Relaxed structures from a DFT study of F on O's site in amorphous Ga2O3

They can include metastable forms and reference structures, such as a clean host or a free molecule. Learned potentials proposed many of the starting structures, and made any amorphous part.

A periodic cell (FGa72O107, charge +1), relaxed in r2SCAN:
180
Lattice="12.8654 0 0 0 12.8654 0 0 0 12.8654" pbc="T T T"
O 12.732 12.002 0.071
Ga 10.762 6.235 0.176
O 5.025 11.198 0.159
O 6.475 7.101 0.28
Ga 5.911 4.283 0.383
Ga 6.858 11.218 0.403
O 12.126 9.233 0.49
O 3.357 0.91 0.6
Ga 1.842 2.036 0.719
O 1.911 6.103 0.668
Ga 7.035 1.345 0.764
Ga 8.003 6.479 0.965
Ga 2.248 7.933 1.008
O 9.758 10.114 1.08
Ga 11.374 11.128 1.063
Ga 5.335 8.155 1.222
O 12.794 4.138 1.425
Ga 4.344 12.391 1.378
O 8.377 2.382 1.459
Ga 11.471 1.427 1.74
O 2.543 3.5 1.72
O 10.589 12.693 1.834
O 5.839 0.564 1.974
O 0.494 1.463 1.974
O 11.066 6.271 1.963
O 3.744 7.736 2.016
O 7.609 11.484 2.128
O 5.526 4.112 2.188
Ga 1.519 5.085 2.2
O 6.09 9.485 2.191
Ga 12.269 8.83 2.318
O 8.417 5.567 2.512
O 1.152 8.248 2.545
Ga 8.46 9.879 2.471
O 8.402 8.05 2.586
O 10.727 2.82 2.694
O 12.262 10.687 2.701
Ga 11.623 4.601 2.826
O 3.819 11.463 2.869
Ga 3.89 3.781 3.026
O 5.922 6.728 3.053
Ga 6.843 4.937 3.324
O 3.07 5.429 3.358
Ga 9.934 6.815 3.403
Ga 9.016 2.472 3.473
Ga 9.843 12.323 3.52
Ga 6.771 12.728 3.467
O 0.347 5.34 3.64
O 8.485 0.658 3.749
Ga 1.026 1.637 3.704
Ga 4.188 6.937 3.715
O 11.198 8.285 3.708
Ga 5.308 9.908 3.792
F 2.78 2.141 3.867
O 7.429 3.266 3.934
O 9.416 10.583 3.934
Ga 2.001 8.832 4.098
O 10.55 5.172 4.217
Ga 7.34 7.443 4.169
O 3.854 8.853 4.334
Ga 12.715 11.482 4.321
Ga 2.75 11.832 4.26
O 1.203 12.813 4.257
O 11.351 0.071 4.419
O 6.086 11.378 4.597
O 1.526 10.47 4.671
O 5.79 0.922 4.798
O 4.62 3.689 4.775
O 12.807 2.493 4.867
O 7.022 5.746 5.041
O 9.102 7.533 4.965
O 6.451 8.821 4.965
Ga 10.365 9.391 5.027
Ga 6.156 2.63 5.114
O 9.904 2.667 5.291
Ga 0.618 6.135 5.314
O 1.733 7.585 5.398
Ga 11.307 1.519 5.592
O 4.191 6.537 5.592
O 11.817 10.495 5.634
Ga 10.534 4.423 5.868
Ga 3.656 4.815 5.923
O 3.586 12.119 5.879
O 1.761 4.708 5.99
Ga 5.445 12.41 6.062
Ga 0.7 3.286 6.391
O 12.034 6.394 6.389
Ga 7.539 4.998 6.614
O 6.815 3.275 6.655
Ga 3.262 7.759 6.679
O 9.678 9.192 6.716
O 9.317 5.391 6.823
Ga 6.432 8.855 6.77
Ga 9.31 7.292 6.878
O 11.836 3.636 6.965
O 8.828 11.952 7.137
O 1.514 1.871 7.184
Ga 2.548 11.351 7.213
O 11.583 0.724 7.266
O 2.956 9.538 7.292
Ga 12.445 10.474 7.357
O 7.542 7.583 7.487
O 5.987 10.473 7.496
O 6.241 0.127 7.576
O 0.827 11.838 7.612
O 4.117 4.541 7.674
O 4.995 8.082 7.8
O 0.213 8.825 7.808
Ga 10.102 12.782 8.025
O 2.377 6.919 8.132
Ga 12.123 7.104 8.129
Ga 5.759 3.588 8.2
Ga 7.405 11.606 8.236
O 4.644 2.05 8.269
Ga 2.89 2.35 8.343
O 6.756 5.192 8.273
Ga 0.281 0.791 8.519
O 10.354 7.598 8.518
Ga 9.771 9.383 8.584
O 10.997 10.887 8.604
O 3.658 11.696 8.647
Ga 4.397 9.846 8.702
Ga 11.569 3.826 8.844
Ga 6.161 6.846 8.767
Ga 1.665 8.467 9.024
Ga 3.159 5.512 9.147
O 12.395 5.469 9.082
O 9.836 3.907 9.232
O 8.184 10.034 9.23
Ga 5.954 0.938 9.267
O 2.3 3.784 9.324
O 9.571 0.932 9.437
O 12.657 2.447 9.419
O 6.881 2.58 9.39
O 2.042 1.091 9.564
Ga 8.716 2.619 9.673
O 4.775 6.119 9.88
O 3.023 9.222 9.944
O 7.261 12.543 9.906
O 0.267 7.711 10.011
Ga 3.159 12.599 10.147
O 12.425 12.744 10.058
O 5.307 10.204 10.337
O 6.746 7.645 10.373
Ga 11.408 11.155 10.443
Ga 6.964 9.47 10.509
Ga 1.28 2.798 10.591
O 4.627 0.756 10.682
Ga 0.359 5.929 10.694
O 2.238 5.955 10.803
O 0.085 10.176 10.86
O 10.486 9.34 10.951
Ga 8.712 0.217 11.086
O 8.659 2.158 11.5
O 0.318 4.205 11.462
Ga 5.377 6.892 11.509
Ga 12.185 8.563 11.481
O 2.71 11.53 11.539
Ga 3.82 9.899 11.62
O 10.349 12.198 11.592
Ga 12.134 0.559 11.763
O 2.892 3.145 11.963
O 12.141 6.769 12.033
O 0.835 1.652 12.058
Ga 4.255 1.86 12.08
O 7.645 9.86 12.2
Ga 1.133 10.828 12.227
Ga 2.855 5.038 12.267
O 4.477 8.314 12.349
O 4.659 5.331 12.447
Ga 9.368 9.168 12.423
O 7.568 12.801 12.591
O 5.839 2.501 12.711
Ga 12.047 3.571 12.704
O 10.407 4.453 12.663
O 11.257 1.881 12.809
Ga 8.896 3.39 12.841
O 9.307 7.327 12.782
O 2.167 9.431 12.842
O 7.636 4.77 12.86

A periodic cell (FGa72O107, charge +1), relaxed in HSE06:
180
Lattice="12.8654 0 0 0 12.8654 0 0 0 12.8654" pbc="T T T"
O 7.629 4.785 0.023
O 12.736 11.995 0.064
Ga 10.745 6.234 0.179
O 5.034 11.213 0.156
O 6.458 7.105 0.293
Ga 5.907 4.291 0.394
Ga 6.861 11.225 0.395
O 12.141 9.231 0.51
O 3.362 0.915 0.593
Ga 1.847 2.042 0.714
O 1.911 6.098 0.673
Ga 7.034 1.348 0.754
Ga 7.989 6.513 0.989
Ga 2.239 7.932 1.019
O 9.776 10.126 1.076
Ga 11.4 11.122 1.077
Ga 5.316 8.173 1.214
O 8.371 2.386 1.448
O 12.79 4.133 1.42
Ga 4.345 12.396 1.374
Ga 11.483 1.433 1.729
O 2.535 3.487 1.753
O 10.624 12.692 1.847
O 5.852 0.555 1.964
O 0.499 1.471 1.973
O 11.049 6.252 1.964
O 3.741 7.718 2.005
O 7.606 11.464 2.122
O 5.526 4.12 2.196
Ga 1.521 5.077 2.201
O 6.059 9.49 2.191
Ga 12.277 8.828 2.331
O 8.407 5.598 2.53
Ga 8.492 9.886 2.464
O 8.387 8.069 2.583
O 1.157 8.255 2.56
O 10.726 2.812 2.69
O 12.266 10.678 2.718
Ga 11.627 4.597 2.822
O 3.799 11.493 2.86
Ga 3.891 3.792 3.031
O 5.921 6.728 3.064
Ga 6.842 4.947 3.331
O 3.07 5.433 3.357
Ga 9.931 6.793 3.409
Ga 9.013 2.462 3.455
Ga 9.859 12.327 3.519
Ga 6.777 12.718 3.454
O 0.35 5.339 3.634
O 8.491 0.649 3.724
Ga 1.028 1.628 3.703
Ga 4.188 6.937 3.713
O 11.182 8.281 3.697
Ga 5.32 9.896 3.803
F 2.772 2.126 3.891
O 7.442 3.276 3.929
O 9.434 10.589 3.927
Ga 2.011 8.835 4.111
O 10.562 5.155 4.221
Ga 7.338 7.447 4.165
O 1.193 12.803 4.245
O 3.86 8.845 4.312
Ga 12.721 11.468 4.336
Ga 2.747 11.842 4.257
O 11.349 0.041 4.451
O 6.065 11.389 4.591
O 1.54 10.473 4.673
O 5.815 0.937 4.784
O 4.611 3.686 4.776
O 12.809 2.47 4.874
O 7.007 5.75 5.046
O 9.095 7.506 4.952
O 6.459 8.822 4.976
Ga 10.377 9.395 5.017
Ga 6.161 2.647 5.099
O 9.906 2.639 5.284
Ga 0.625 6.135 5.308
O 1.738 7.586 5.402
Ga 11.313 1.501 5.592
O 4.174 6.535 5.592
O 11.84 10.462 5.646
Ga 10.505 4.386 5.856
Ga 3.65 4.815 5.925
O 3.581 12.139 5.875
O 1.757 4.701 5.983
Ga 5.434 12.449 6.037
Ga 0.693 3.284 6.386
O 12.054 6.422 6.38
O 6.806 3.288 6.643
Ga 7.526 5.013 6.619
Ga 3.26 7.754 6.692
O 9.631 9.195 6.672
O 9.309 5.38 6.808
Ga 6.436 8.835 6.779
Ga 9.307 7.284 6.861
O 11.834 3.656 6.956
O 1.51 1.886 7.196
Ga 2.565 11.348 7.212
O 8.834 11.942 7.176
O 11.581 0.728 7.274
O 3.002 9.545 7.266
Ga 12.469 10.465 7.371
O 7.546 7.563 7.488
O 6.007 10.436 7.533
O 6.222 0.102 7.571
O 0.841 11.832 7.602
O 4.106 4.535 7.675
O 5.002 8.061 7.803
O 0.236 8.821 7.837
Ga 10.104 12.795 8.039
O 2.385 6.917 8.147
Ga 12.125 7.113 8.112
Ga 5.751 3.583 8.185
Ga 7.394 11.599 8.245
O 4.641 2.046 8.253
O 6.739 5.188 8.271
Ga 2.888 2.339 8.353
Ga 0.284 0.795 8.52
O 10.363 7.634 8.472
Ga 9.752 9.411 8.52
O 11.009 10.872 8.6
Ga 4.411 9.843 8.692
O 3.659 11.688 8.653
Ga 11.572 3.842 8.835
Ga 6.155 6.837 8.778
O 12.388 5.49 9.08
Ga 1.667 8.441 9.059
O 9.844 3.906 9.233
Ga 3.162 5.504 9.156
O 8.195 10.034 9.244
Ga 5.951 0.942 9.253
O 9.554 0.949 9.433
O 12.664 2.46 9.401
O 6.88 2.58 9.369
O 2.329 3.766 9.354
O 2.038 1.077 9.559
Ga 8.71 2.634 9.671
O 4.77 6.117 9.891
O 3.029 9.225 9.929
O 7.254 12.556 9.9
O 0.274 7.716 10.048
O 12.412 12.747 10.047
Ga 3.163 12.596 10.146
O 5.313 10.185 10.336
O 6.744 7.637 10.378
Ga 11.403 11.144 10.445
Ga 6.971 9.459 10.511
Ga 1.265 2.803 10.592
O 4.614 0.782 10.669
Ga 0.343 5.932 10.702
O 2.223 5.939 10.803
O 0.082 10.18 10.871
O 10.501 9.348 10.985
Ga 8.71 0.23 11.079
O 0.288 4.201 11.448
O 8.648 2.176 11.496
Ga 5.379 6.892 11.516
Ga 12.185 8.568 11.502
O 2.716 11.517 11.531
Ga 3.82 9.891 11.601
O 10.349 12.214 11.568
Ga 12.138 0.552 11.757
O 2.883 3.154 11.999
O 12.121 6.768 12.039
O 0.839 1.651 12.051
Ga 4.252 1.871 12.08
O 7.65 9.862 12.2
Ga 1.141 10.822 12.224
Ga 2.857 5.048 12.267
O 4.479 8.32 12.34
O 4.659 5.329 12.446
Ga 9.37 9.176 12.429
O 7.576 12.806 12.588
O 5.832 2.509 12.72
Ga 12.034 3.576 12.703
O 10.397 4.453 12.668
O 11.272 1.878 12.802
Ga 8.879 3.406 12.837
O 9.301 7.338 12.803
O 2.163 9.417 12.837

A periodic cell (FGa72O107, charge -1), relaxed in r2SCAN:
180
Lattice="12.8654 0 0 0 12.8654 0 0 0 12.8654" pbc="T T T"
Ga 8.822 3.407 0.018
O 2.228 9.554 0.016
O 7.524 4.743 0.086
O 12.77 12.047 0.077
Ga 10.684 6.235 0.2
O 4.996 11.258 0.17
O 6.462 7.14 0.26
Ga 6.83 11.227 0.44
O 3.352 0.893 0.494
Ga 5.79 4.225 0.509
O 1.786 6.264 0.634
O 12.213 9.256 0.563
Ga 1.83 1.992 0.68
Ga 7.015 1.328 0.764
Ga 7.931 6.473 1.02
Ga 2.211 8.035 1.026
O 9.822 10.098 1.111
Ga 11.44 11.146 1.091
O 2.493 3.73 1.169
Ga 5.306 8.207 1.162
O 12.724 4.201 1.424
O 8.339 2.374 1.485
Ga 4.297 12.436 1.494
Ga 11.597 1.456 1.793
O 10.664 12.728 1.825
O 5.894 0.494 1.98
O 0.59 1.541 2.011
O 10.976 6.267 1.988
O 3.74 7.747 1.966
Ga 1.458 5.174 2.115
O 6.12 9.487 2.139
O 7.67 11.469 2.128
O 5.336 3.993 2.3
Ga 12.303 8.889 2.401
Ga 8.491 9.864 2.489
O 8.308 5.55 2.568
O 8.394 8.038 2.587
O 1.191 8.367 2.624
O 10.719 2.818 2.7
O 12.292 10.745 2.774
O 3.845 11.178 2.834
Ga 11.597 4.609 2.852
O 5.868 6.675 3.026
F 3.514 0.754 3.106
Ga 3.578 3.583 3.153
Ga 6.71 4.875 3.338
O 3.007 5.393 3.272
Ga 9.893 6.819 3.432
Ga 9.006 2.473 3.48
Ga 9.897 12.337 3.484
Ga 6.825 12.71 3.486
O 0.313 5.443 3.598
O 8.533 0.651 3.741
Ga 1.464 1.968 3.686
Ga 4.12 6.902 3.655
O 11.185 8.302 3.742
Ga 5.226 9.941 3.694
O 9.462 10.608 3.934
O 7.407 3.247 3.97
Ga 7.272 7.385 4.146
Ga 2.872 12.09 4.135
O 10.522 5.162 4.238
Ga 2.034 8.982 4.172
O 1.279 0.176 4.266
O 3.862 8.794 4.325
Ga 12.849 11.647 4.347
O 11.376 0.062 4.432
O 6.114 11.34 4.557
O 1.643 10.663 4.716
O 12.856 2.559 4.816
O 5.924 0.874 4.865
O 4.494 3.558 4.886
O 6.419 8.805 4.903
O 9.001 7.427 4.956
Ga 10.501 9.513 5.02
Ga 6.117 2.611 5.149
O 6.877 5.706 5.064
O 9.934 2.644 5.306
Ga 0.625 6.193 5.271
O 1.67 7.694 5.438
Ga 11.415 1.551 5.518
O 4.104 6.519 5.557
O 11.956 10.53 5.651
O 3.667 12.175 5.823
Ga 10.515 4.393 5.878
O 1.745 4.781 6.004
Ga 3.644 4.805 5.975
Ga 5.522 12.326 6.084
O 12.017 6.445 6.331
Ga 0.7 3.326 6.36
Ga 7.519 4.995 6.599
O 9.71 9.189 6.623
O 6.807 3.275 6.68
Ga 3.236 7.759 6.676
Ga 6.419 8.866 6.7
O 9.298 5.374 6.829
Ga 9.289 7.29 6.825
O 11.858 3.72 6.995
O 1.531 1.894 7.121
Ga 2.57 11.353 7.058
O 11.633 0.762 7.232
O 2.979 9.548 7.238
O 8.897 11.943 7.168
O 6.024 10.52 7.4
Ga 12.509 10.465 7.406
O 7.548 7.636 7.473
O 6.294 0.143 7.592
O 0.877 11.832 7.614
O 4.163 4.601 7.715
O 5.01 8.111 7.782
Ga 10.14 0.005 8.005
O 0.201 8.793 7.952
Ga 12.094 7.106 8.053
Ga 5.778 3.627 8.233
O 2.406 6.941 8.185
Ga 7.447 11.621 8.247
O 4.658 2.098 8.302
Ga 2.894 2.385 8.29
O 6.788 5.229 8.283
Ga 0.309 0.821 8.498
O 10.338 7.629 8.466
Ga 9.766 9.422 8.482
O 3.678 11.704 8.531
O 11.029 10.864 8.602
Ga 4.401 9.883 8.664
Ga 6.162 6.878 8.766
Ga 11.635 3.904 8.877
O 2.16 3.845 9.129
O 12.42 5.595 9.125
Ga 1.708 8.453 9.12
Ga 3.15 5.496 9.201
O 8.199 10.037 9.207
Ga 6.008 0.962 9.256
O 9.903 3.97 9.312
O 9.607 0.997 9.426
O 12.672 2.47 9.41
O 6.925 2.613 9.401
O 2.067 1.101 9.488
Ga 8.766 2.675 9.697
O 4.789 6.123 9.894
O 3.082 9.285 9.933
O 7.332 12.57 9.904
Ga 3.193 12.606 10.028
O 12.414 12.766 10.026
O 0.49 7.778 10.305
O 5.359 10.276 10.281
O 6.743 7.663 10.373
Ga 11.398 11.161 10.449
Ga 6.98 9.478 10.511
O 4.698 0.673 10.619
Ga 1.334 2.845 10.551
Ga 0.401 5.971 10.788
O 2.278 5.821 10.884
O 0.075 10.229 10.897
O 10.515 9.355 11.03
Ga 8.733 0.245 11.102
O 0.271 4.2 11.443
O 2.727 11.581 11.445
O 8.678 2.179 11.517
Ga 5.358 6.873 11.527
O 3.042 3.117 11.568
Ga 12.219 8.596 11.578
Ga 3.89 10.008 11.628
O 10.363 12.236 11.582
Ga 12.166 0.591 11.742
O 0.886 1.653 11.988
Ga 4.264 1.807 11.98
O 12.023 6.766 12.027
O 7.652 9.892 12.203
Ga 1.181 10.9 12.197
O 4.508 8.381 12.29
Ga 2.836 4.901 12.412
O 4.629 5.346 12.53
Ga 9.357 9.168 12.457
O 7.578 12.796 12.594
O 5.808 2.47 12.723
Ga 12.001 3.603 12.703
O 10.338 4.45 12.685
O 11.318 1.883 12.842
O 9.233 7.325 12.811

A periodic cell (FGa72O107, charge -1), relaxed in HSE06:
180
Lattice="12.8654 0 0 0 12.8654 0 0 0 12.8654" pbc="T T T"
Ga 8.803 3.415 0.019
O 2.228 9.553 0.02
O 7.511 4.747 0.112
O 12.771 12.038 0.069
Ga 10.662 6.233 0.201
O 5.004 11.268 0.164
O 6.438 7.134 0.267
Ga 6.832 11.223 0.44
O 3.352 0.891 0.499
Ga 5.78 4.221 0.52
O 1.771 6.269 0.636
O 12.229 9.25 0.587
Ga 1.834 2.002 0.659
Ga 7.015 1.322 0.761
Ga 7.91 6.493 1.03
Ga 2.197 8.038 1.033
Ga 5.282 8.218 1.148
O 9.844 10.111 1.11
Ga 11.47 11.142 1.11
O 2.476 3.74 1.162
O 12.709 4.204 1.413
O 8.334 2.372 1.478
Ga 4.304 12.434 1.49
Ga 11.606 1.471 1.778
O 10.706 12.729 1.845
O 3.731 7.72 1.946
O 5.907 0.476 1.976
O 0.595 1.559 1.997
O 10.957 6.26 1.987
Ga 1.456 5.17 2.108
O 6.082 9.491 2.124
O 7.665 11.445 2.129
O 5.332 3.997 2.31
Ga 12.308 8.883 2.418
Ga 8.535 9.875 2.492
O 8.294 5.582 2.579
O 8.382 8.063 2.592
O 1.194 8.372 2.64
O 10.719 2.813 2.7
Ga 11.595 4.615 2.844
O 12.302 10.735 2.794
O 3.84 11.196 2.83
O 5.862 6.674 3.032
F 3.539 0.773 3.13
Ga 3.574 3.585 3.169
Ga 6.705 4.883 3.343
O 3.003 5.392 3.272
Ga 9.875 6.803 3.431
Ga 9.007 2.466 3.472
Ga 9.926 12.349 3.492
Ga 6.836 12.698 3.482
O 0.315 5.439 3.589
Ga 4.115 6.902 3.646
O 8.546 0.644 3.723
Ga 1.464 1.966 3.673
O 11.165 8.302 3.735
Ga 5.223 9.942 3.685
O 9.49 10.624 3.931
O 7.418 3.257 3.964
Ga 7.258 7.393 4.141
Ga 2.881 12.104 4.134
O 1.282 0.171 4.237
O 10.527 5.152 4.235
Ga 2.04 8.987 4.185
O 3.861 8.787 4.289
Ga 0 11.636 4.363
O 11.386 0.036 4.474
O 6.099 11.346 4.554
O 1.66 10.669 4.722
O 0.003 2.544 4.826
O 5.959 0.882 4.862
O 4.494 3.558 4.892
O 8.981 7.393 4.947
O 6.41 8.807 4.907
Ga 10.523 9.524 5.015
Ga 6.123 2.621 5.137
O 6.856 5.706 5.066
O 9.946 2.631 5.302
Ga 0.64 6.188 5.259
O 1.671 7.697 5.445
Ga 11.427 1.546 5.521
O 4.084 6.524 5.555
O 11.987 10.496 5.668
O 3.668 12.195 5.823
Ga 10.506 4.379 5.87
O 1.747 4.773 5.997
Ga 3.647 4.809 5.978
Ga 5.52 12.349 6.07
O 12.035 6.453 6.31
Ga 0.699 3.326 6.364
Ga 7.51 5.002 6.594
O 9.665 9.196 6.575
O 6.804 3.281 6.669
Ga 3.231 7.753 6.692
Ga 6.413 8.856 6.702
O 9.29 5.367 6.814
Ga 9.271 7.287 6.807
O 11.861 3.741 6.992
O 1.528 1.901 7.13
Ga 2.584 11.349 7.054
O 11.63 0.773 7.242
O 3.022 9.555 7.206
O 8.912 11.925 7.219
Ga 12.534 10.447 7.428
O 6.033 10.5 7.419
O 7.544 7.631 7.471
O 6.29 0.126 7.59
O 0.889 11.819 7.606
O 4.161 4.599 7.714
O 5.015 8.097 7.786
Ga 10.137 0.036 8.017
Ga 12.087 7.108 8.02
O 0.217 8.774 7.996
Ga 5.774 3.626 8.218
O 2.415 6.939 8.204
O 4.659 2.097 8.287
Ga 2.894 2.366 8.299
O 6.776 5.229 8.273
Ga 7.437 11.612 8.261
O 10.341 7.661 8.41
Ga 9.745 9.452 8.416
Ga 0.309 0.827 8.502
O 3.681 11.699 8.529
O 11.046 10.834 8.602
Ga 4.415 9.883 8.65
Ga 6.157 6.873 8.771
Ga 11.643 3.925 8.876
O 2.185 3.827 9.145
O 12.419 5.628 9.126
Ga 6.009 0.97 9.245
Ga 3.155 5.484 9.21
Ga 1.715 8.425 9.164
O 8.204 10.031 9.216
O 9.916 3.975 9.323
O 9.587 1.023 9.422
O 12.682 2.486 9.392
O 6.925 2.619 9.385
O 2.064 1.086 9.484
Ga 8.759 2.697 9.701
O 4.787 6.118 9.9
O 3.09 9.297 9.914
O 7.328 12.584 9.901
Ga 3.198 12.6 10.022
O 12.395 12.771 10.013
O 5.368 10.26 10.276
O 6.74 7.652 10.376
O 0.55 7.788 10.402
Ga 11.39 11.148 10.449
Ga 6.986 9.463 10.513
O 4.69 0.69 10.604
Ga 1.324 2.85 10.553
Ga 0.39 5.976 10.803
O 2.267 5.784 10.887
O 0.07 10.236 10.906
Ga 8.727 0.259 11.097
O 10.53 9.362 11.068
O 0.234 4.197 11.423
O 2.734 11.571 11.435
O 8.659 2.194 11.515
Ga 5.353 6.867 11.529
O 3.021 3.095 11.598
Ga 12.223 8.602 11.608
Ga 3.894 10.003 11.608
O 10.36 12.253 11.555
Ga 12.157 0.582 11.736
O 0.873 1.652 11.979
Ga 4.264 1.8 11.984
O 11.986 6.766 12.018
O 7.656 9.889 12.203
Ga 1.189 10.897 12.191
O 4.508 8.382 12.273
Ga 2.834 4.897 12.421
O 4.626 5.33 12.523
Ga 9.358 9.174 12.468
O 7.586 12.794 12.597
O 5.8 2.465 12.737
Ga 11.982 3.608 12.697
O 10.32 4.449 12.692
O 11.32 1.883 12.834
O 9.219 7.335 12.831
